Relaxed crystal structures

MgGeO2(OH)2 (Pm), relaxed in r2SCAN:
{"group": "Pm", "cell": {"a": 4.873, "b": 2.953, "c": 4.383, "beta": 87.35}, "sites": [["Mg", "1a", 0, 0, 0], ["Ge", "1b", 0.4981, 0.5, 0.5491], ["O", "1a", 0.369, 0, 0.2796], ["O", "1a", 0.6369, 0, 0.7677], ["O", "1b", 0.8343, 0.5, 0.2984], ["O", "1b", 0.168, 0.5, 0.747], ["H", "1a", 0.4846, 0, 0.0801], ["H", "1b", 0.9701, 0.5, 0.468]]}

MgMnO2(OH)2 (Pm), relaxed in r2SCAN:
{"group": "Pm", "cell": {"a": 4.907, "b": 2.931, "c": 4.364, "beta": 87.86}, "sites": [["Mg", "1a", 0, 0, 0], ["Mn", "1b", 0.4962, 0.5, 0.5401], ["O", "1a", 0.3676, 0, 0.2774], ["O", "1a", 0.6332, 0, 0.7636], ["O", "1b", 0.8399, 0.5, 0.287], ["O", "1b", 0.1752, 0.5, 0.747], ["H", "1a", 0.4844, 0, 0.0794], ["H", "1b", 0.9709, 0.5, 0.4573]]}

MgNiO2(OH)2 (Pm), no spin, relaxed in r2SCAN:
{"group": "Pm", "cell": {"a": 4.87, "b": 2.907, "c": 4.257, "beta": 87.98}, "sites": [["Mg", "1a", 0, 0, 0], ["Ni", "1b", 0.4972, 0.5, 0.5275], ["O", "1a", 0.3699, 0, 0.2801], ["O", "1a", 0.6231, 0, 0.764], ["O", "1b", 0.8366, 0.5, 0.2913], ["O", "1b", 0.1677, 0.5, 0.7446], ["H", "1a", 0.4846, 0, 0.0668], ["H", "1b", 0.9705, 0.5, 0.4719]]}

MgSbO3(OH) (Pm), relaxed in r2SCAN:
{"group": "Pm", "cell": {"a": 4.931, "b": 3.056, "c": 4.55, "beta": 89.73}, "sites": [["Mg", "1a", 0, 0, 0], ["Sb", "1b", 0.4795, 0.5, 0.527], ["O", "1a", 0.3386, 0, 0.2856], ["O", "1a", 0.6485, 0, 0.7457], ["O", "1b", 0.8327, 0.5, 0.2808], ["O", "1b", 0.1501, 0.5, 0.758], ["H", "1b", 0.959, 0.5, 0.4534]]}

Mg7O6(OH)2 (I4/mmm), relaxed in r2SCAN:
{"group": "I4/mmm", "cell": {"a": 6.061, "c": 8.192}, "sites": [["Mg", "2b", 0, 0, 0.5], ["Mg", "4c", 0, 0.5, 0], ["Mg", "8f", 0.25, 0.25, 0.25], ["O", "8h", 0.2636, 0.2636, 0], ["O", "4d", 0, 0.5, 0.25], ["O", "4e", 0, 0, 0.2369], ["H", "4e", 0, 0, 0.1183]]}

Mg2Ge3O6(OH)4 (P1), relaxed in r2SCAN:
{"group": "P1", "cell": {"a": 4.941, "b": 7.616, "c": 4.381, "alpha": 88.66, "beta": 88.11, "gamma": 71.52}, "sites": [["Mg", "1a", 0.395, 0.21, 0], ["Mg", "1a", 0.6203, 0.7934, 0.0291], ["Ge", "1a", -0.0167, 0.0073, 0.5365], ["Ge", "1a", 0.7892, 0.4135, 0.5424], ["Ge", "1a", 0.2121, 0.6061, 0.5273], ["O", "1a", 0.3305, 0.0074, 0.305], ["O", "1a", 0.6695, 0.0028, 0.758], ["O", "1a", 0.763, 0.2054, 0.2711], ["O", "1a", 0.9779, 0.8045, 0.2949], ["O", "1a", 0.0277, 0.2085, 0.7567], ["O", "1a", 0.2373, 0.8087, 0.7884], ["O", "1a", 0.1068, 0.427, 0.2709], ["O", "1a", 0.5402, 0.5968, 0.3079], ["O", "1a", 0.4617, 0.4167, 0.7483], ["O", "1a", 0.9041, 0.5818, 0.7711], ["H", "1a", 0.4602, 0.0074, 0.479], ["H", "1a", 0.8753, 0.2057, 0.0724], ["H", "1a", 0.1281, 0.8069, 0.9924], ["H", "1a", 0.021, 0.4936, 0.0732]]}

MgTaO3(OH) (Pm), relaxed in r2SCAN:
{"group": "Pm", "cell": {"a": 4.988, "b": 3.039, "c": 4.607, "beta": 90.28}, "sites": [["Mg", "1a", 0, 0, 0], ["Ta", "1b", 0.4789, 0.5, 0.5273], ["O", "1a", 0.3448, 0, 0.2872], ["O", "1a", 0.6639, 0, 0.7277], ["O", "1b", 0.8415, 0.5, 0.2591], ["O", "1b", 0.1758, 0.5, 0.7624], ["H", "1b", 0.9642, 0.5, 0.4252]]}

Mg2Ni3O6(OH)4 (P1), no spin, relaxed in r2SCAN:
{"group": "P1", "cell": {"a": 4.862, "b": 7.467, "c": 4.298, "alpha": 89.3, "beta": 88.69, "gamma": 71.37}, "sites": [["Mg", "1a", 0.395, 0.21, 0], ["Mg", "1a", 0.5913, 0.7901, 0.0034], ["Ni", "1a", -0.0109, 0.0045, 0.5305], ["Ni", "1a", 0.7906, 0.4075, 0.5288], ["Ni", "1a", 0.2026, 0.6055, 0.5273], ["O", "1a", 0.3269, 0.0048, 0.2917], ["O", "1a", 0.6625, 0.0009, 0.7488], ["O", "1a", 0.7556, 0.2053, 0.2797], ["O", "1a", 0.9578, 0.8034, 0.2802], ["O", "1a", 0.022, 0.2026, 0.7662], ["O", "1a", 0.2197, 0.805, 0.767], ["O", "1a", 0.1121, 0.4222, 0.277], ["O", "1a", 0.532, 0.5935, 0.3055], ["O", "1a", 0.4633, 0.426, 0.7544], ["O", "1a", 0.8911, 0.5782, 0.769], ["H", "1a", 0.4625, 0.0017, 0.4713], ["H", "1a", 0.8749, 0.2032, 0.0762], ["H", "1a", 0.0707, 0.8072, 1.0762], ["H", "1a", 0.0174, 0.4924, 0.0802]]}

MgHAsO4 (Pm), relaxed in r2SCAN:
{"group": "Pm", "cell": {"a": 4.725, "b": 2.839, "c": 4.502, "beta": 88.43}, "sites": [["Mg", "1a", 0, 0, 0], ["As", "1b", 0.4805, 0.5, 0.5243], ["O", "1a", 0.3532, 0, 0.2929], ["O", "1a", 0.6404, 0, 0.7319], ["O", "1b", 0.8269, 0.5, 0.2873], ["O", "1b", 0.1661, 0.5, 0.7418], ["H", "1b", 0.9611, 0.5, 0.4572]]}
